Relaxed structures: Cmc21 Cs2Se3(110) on R-3m RbTmS2(0001)

1 cell of Cs2Se3(110) on 4 of RbTmS2(0001), with [1-10] along [1-100]; the film is strained by −1.3% and −2.5% in the plane and +1.3% along its normal. The learned potential PET-MAD placed the film on the substrate, for up to three pairs of terminations. DFT then relaxed up to 6 Å on each side of the interface, with the rest of the substrate held and the rest of the film rigid, and the same atoms of each slab alone.

The interface (16 Cs, 12 Rb, 24 S, 24 Se and 12 Tm atoms), relaxed in r2SCAN+rVV10:
88
Lattice="-5.9726 -3.4483 0 3.9817 -6.8965 0 0 0 64" pbc="T T F"
Rb -0.021 -6.909 7.131
Rb -2.012 -3.461 7.131
S -1.993 -8.045 9.217
S 1.986 -8.047 9.199
S -3.984 -4.596 9.217
S -0.005 -4.599 9.199
Tm -0.021 -9.206 10.716
Tm -2.012 -5.757 10.716
Tm 2 -5.742 10.685
Tm 0.009 -2.294 10.685
S 0.009 -6.889 12.21
S 3.968 -6.902 12.21
S 1.977 -3.454 12.21
S -1.982 -3.44 12.21
Rb -1.991 -8.046 14.533
Rb -3.982 -4.598 14.533
Rb 0 -4.598 14.533
Rb -1.991 -1.149 14.533
S -1.991 -5.747 16.882
S 1.991 -5.747 16.882
S -3.982 -2.299 16.882
S 0 -2.299 16.882
Tm 0 -6.896 18.335
Tm -1.991 -3.448 18.335
Tm 1.991 -3.448 18.335
Tm 0 0 18.335
S -1.991 -8.046 19.788
S -3.982 -4.598 19.788
S 0 -4.598 19.788
S -1.991 -1.149 19.788
Rb -1.991 -5.747 22.138
Rb 1.991 -5.747 22.138
Rb -3.982 -2.299 22.138
Rb 0 -2.299 22.138
S -1.987 -10.336 24.494
S -3.975 -6.894 24.486
S 0.002 -6.904 24.495
S -1.994 -3.443 24.491
Tm -3.988 -4.596 25.946
Tm 0.014 -4.593 25.928
Tm -1.981 -1.143 25.946
Tm -1.997 -8.046 25.959
S 0.007 -9.187 27.441
S -2.008 -5.738 27.36
S 2.007 -5.747 27.402
S 0.01 -2.304 27.386
Rb -0.057 -6.687 29.559
Rb -1.873 -3.535 29.578
Cs -0.011 -0.123 29.968
Se 0.639 -8.768 31.988
Se -1.543 -8.209 32.746
Se 0.224 -3.507 33.186
Cs -3.051 -4.771 33.894
Se -1.655 -9.272 34.84
Cs 0.915 -6.684 34.796
Se -0.483 -2.571 35.265
Se -0.973 -4.291 36.87
Cs -3.337 -7.086 37.032
Cs -4.139 -2.951 38.001
Se 2.212 -7.054 38.159
Se 0.242 -6.611 39.423
Cs -0.564 -2.927 40.19
Se -2.99 -5.487 40.385
Se 0.38 -8.116 41.268
Cs 2.926 -5.509 41.466
Se -4.228 -4.607 42.226
Se 1.127 -3.079 43.494
Cs -1.237 -5.874 43.657
Cs -2.039 -1.739 44.625
Se -1.66 -9.29 44.784
Se 2.343 -5.398 46.047
Cs -4.436 -5.162 46.814
Se -0.89 -4.275 47.01
Se 2.48 -6.904 47.892
Cs -0.946 -7.745 48.091
Se -2.127 -3.395 48.85
Se -2.745 -5.314 50.118
Cs 0.863 -4.661 50.281
Cs 0.061 -0.526 51.25
Se 0.44 -8.078 51.408
Se -1.553 -7.617 52.648
Cs -2.401 -3.995 53.5
Se 1.164 -3.174 53.568
Se -1.428 -9.111 54.503
Cs 1.153 -6.646 54.77
Se -0.01 -2.26 55.421
Cs -2.967 -6.708 56.837
Se -0.495 -4.067 56.873

The strained slab of Cmc21 Cs2Se3(110) alone (16 Cs and 24 Se atoms), relaxed in r2SCAN+rVV10:
40
Lattice="-5.9726 -3.4483 0 3.9817 -6.8965 0 0 0 40.32" pbc="T T F"
Se 0.005 -8.355 7.429
Cs -0.452 -0.63 7.471
Se -1.795 -7.867 8.884
Cs -2.542 -4.162 9.511
Se 0.882 -3.163 9.8
Se -1.588 -9.349 10.733
Cs 0.901 -6.663 10.804
Se -0.364 -2.318 11.651
Se -0.967 -4.271 12.888
Cs -3.331 -7.066 13.051
Cs -4.133 -2.931 14.019
Se 2.219 -7.035 14.178
Se 0.249 -6.591 15.442
Cs -0.557 -2.907 16.209
Se -2.984 -5.468 16.404
Se 0.386 -8.097 17.286
Cs 2.933 -5.489 17.485
Se -4.221 -4.587 18.244
Se 1.134 -3.059 19.512
Cs -1.231 -5.854 19.675
Cs -2.033 -1.719 20.644
Se -1.654 -9.27 20.802
Se 2.349 -5.378 22.066
Cs -4.43 -5.142 22.833
Se -0.883 -4.255 23.028
Se 2.487 -6.884 23.911
Cs -0.94 -7.725 24.109
Se -2.121 -3.375 24.869
Se -2.739 -5.295 26.137
Cs 0.869 -4.641 26.299
Cs 0.067 -0.506 27.268
Se 0.447 -8.058 27.427
Se -1.547 -7.598 28.666
Cs -2.394 -3.975 29.518
Se 1.171 -3.154 29.587
Se -1.421 -9.092 30.521
Cs 1.16 -6.626 30.788
Se -0.004 -2.24 31.44
Cs -2.961 -6.688 32.856
Se -0.488 -4.047 32.891
